Relaxed structures: Pd3Bi with Au on 12 of 24 Pd sites

The cell and atoms relaxed within their starting symmetry. The learned potential PET-MAD chose the sites of any additives.

The crystal (Au12Bi8Pd12), relaxed in r2SCAN:
32
Lattice="8.2553 -0.6717 -0.0912 -1.8433 7.8631 -0.2204 -3.3425 -3.8899 9.6959" pbc="T T T"
Pd 6.899 0.133 -0.022
Bi 1.408 1.512 0.016
Pd 3.94 2.65 0.089
Au 1.957 4.764 0.125
Pd 5.899 4.288 1.698
Au 3.702 6.422 1.839
Bi 5.747 1.555 2.246
Pd 2.947 0.84 2.304
Au 0.085 -0.059 2.405
Pd 0.379 2.823 2.384
Bi 0.341 5.744 2.391
Au 3.096 3.692 2.533
Au 4.131 -0.654 4.42
Bi -3.208 5.826 4.433
Au -1.108 3.766 4.642
Pd -1.409 0.883 4.658
Bi 1.481 1.483 4.708
Pd 4.281 2.199 4.65
Au 1.687 4.478 4.895
Pd 1.333 -1.251 5.255
Au 5.276 -1.722 6.825
Pd 3.292 0.392 6.865
Bi -2.43 2.202 7.028
Pd 0.334 2.908 6.981
Au 3.209 3.316 7.031
Au -0.36 0.025 7.209
Pd -0.467 -2.794 7.259
Bi 2.265 -2.189 7.696
Bi 1.625 1.34 8.955
Au -4.005 -0.202 9.529
Pd -3.898 2.618 9.482
Au 0.681 -4.163 9.62
